Relaxed crystal structures

Sr4TaP (P4/nmm), relaxed in r2SCAN:
{"group": "P4/nmm", "origin": 2, "cell": {"a": 3.955, "c": 31.447}, "sites": [["Sr", "2c", 0.25, 0.25, 0.0977], ["Sr", "2c", 0.25, 0.25, 0.2319], ["Sr", "2c", 0.25, 0.25, 0.4463], ["Sr", "2c", 0.25, 0.25, 0.6613], ["Ta", "2a", 0.75, 0.25, 0], ["P", "2c", 0.25, 0.25, 0.9455]]}

Sr4TaP (P-3m1), relaxed in r2SCAN:
{"group": "P-3m1", "cell": {"a": 4.478, "c": 197.847}, "sites": [["Ta", "1a", 0, 0, 0], ["Ta", "2d", "1/3", "2/3", 0.005], ["Ta", "2d", "2/3", "1/3", 0.0103], ["Ta", "2c", 0, 0, 0.0151], ["Ta", "2d", "1/3", "2/3", 0.0202], ["Ta", "2d", "2/3", "1/3", 0.0255], ["Ta", "2c", 0, 0, 0.03], ["P", "2d", "1/3", "2/3", 0.0332], ["Sr", "2d", "2/3", "1/3", 0.043], ["Sr", "2d", "1/3", "2/3", 0.0617], ["Sr", "2d", "2/3", "1/3", 0.0793], ["Sr", "2c", 0, 0, 0.097], ["Sr", "2d", "1/3", "2/3", 0.1146], ["Sr", "2d", "2/3", "1/3", 0.1323], ["Sr", "2c", 0, 0, 0.1499], ["Sr", "2d", "1/3", "2/3", 0.1676], ["Sr", "2d", "2/3", "1/3", 0.1853], ["Sr", "2c", 0, 0, 0.203], ["Sr", "2d", "1/3", "2/3", 0.2208], ["Sr", "2d", "2/3", "1/3", 0.2386], ["Sr", "2c", 0, 0, 0.2564], ["Sr", "2d", "1/3", "2/3", 0.2742], ["Sr", "2d", "2/3", "1/3", 0.2921], ["Sr", "2c", 0, 0, 0.3111], ["P", "2d", "2/3", "1/3", 0.319], ["Sr", "2d", "1/3", "2/3", 0.3268], ["Sr", "2d", "2/3", "1/3", 0.3488], ["P", "2d", "1/3", "2/3", 0.3566], ["Sr", "2c", 0, 0, 0.3644], ["Sr", "2d", "1/3", "2/3", 0.3846], ["P", "2c", 0, 0, 0.3925], ["Sr", "2d", "2/3", "1/3", 0.4003], ["Sr", "2c", 0, 0, 0.4204], ["P", "2d", "2/3", "1/3", 0.4283], ["Sr", "2d", "1/3", "2/3", 0.4361], ["Sr", "2d", "2/3", "1/3", 0.4562], ["P", "2d", "1/3", "2/3", 0.464], ["Sr", "2c", 0, 0, 0.4719], ["Sr", "2d", "1/3", "2/3", 0.4922], ["P", "1b", 0, 0, 0.5]]}

Sr2P (I4/mmm), relaxed in r2SCAN:
{"group": "I4/mmm", "cell": {"a": 4.749, "c": 16.519}, "sites": [["Sr", "4c", 0, 0.5, 0], ["Sr", "4e", 0, 0, 0.3178], ["P", "4e", 0, 0, 0.1331]]}

Sr4TaP (F-43m), relaxed in r2SCAN:
{"group": "F-43m", "cell": {"a": 15.026}, "sites": [["Sr", "24g", 0.5558, 0.25, 0.25], ["Sr", "24f", 0.1938, 0, 0], ["Sr", "16e", 0.348, 0.348, 0.348], ["P", "16e", 0.1412, 0.1412, 0.1412], ["Ta", "16e", 0.5627, 0.5627, 0.5627]]}

Sr5P3 (R-3m), relaxed in r2SCAN:
{"group": "R-3m", "cell": {"a": 5.131, "c": 32.904}, "sites": [["Sr", "3a", 0, 0, 0], ["P", "6c", 0, 0, 0.2907], ["Sr", "6c", 0, 0, 0.3969], ["Sr", "6c", 0, 0, 0.1992], ["P", "3b", 0, 0, 0.5]]}

Sr4TaP (P21/m), relaxed in r2SCAN:
{"group": "P2_1/m", "cell": {"a": 7.461, "b": 4.277, "c": 62.441, "beta": 92.39}, "sites": [["Sr", "2e", 0.0313, 0.25, 0.3095], ["Sr", "2e", 0.0588, 0.25, 0.6322], ["Sr", "2e", 0.1755, 0.25, 0.8026], ["Sr", "2e", 0.215, 0.25, 0.9148], ["Sr", "2e", 0.2732, 0.25, 0.5671], ["Sr", "2e", 0.2847, 0.25, 0.0853], ["Sr", "2e", 0.3249, 0.25, 0.1984], ["Sr", "2e", 0.4263, 0.25, 0.6843], ["Sr", "2e", 0.4644, 0.25, 0.3748], ["Sr", "2e", 0.5961, 0.25, 0.0288], ["Sr", "2e", 0.6351, 0.25, 0.1412], ["Sr", "2e", 0.6777, 0.25, 0.2561], ["Sr", "2e", 0.7736, 0.25, 0.5675], ["Sr", "2e", 0.8286, 0.25, 0.7454], ["Sr", "2e", 0.864, 0.25, 0.8585], ["Sr", "2e", 0.9038, 0.25, 0.9712], ["Ta", "2e", 0.0063, 0.25, 0.5188], ["Ta", "2e", 0.244, 0.25, 0.4822], ["Ta", "2e", 0.5068, 0.25, 0.5188], ["Ta", "2e", 0.7436, 0.25, 0.4821], ["P", "2e", 0.1422, 0.25, 0.7181], ["P", "2e", 0.4834, 0.25, 0.4538], ["P", "2e", 0.749, 0.25, 0.3433], ["P", "2e", 0.9844, 0.25, 0.454]]}
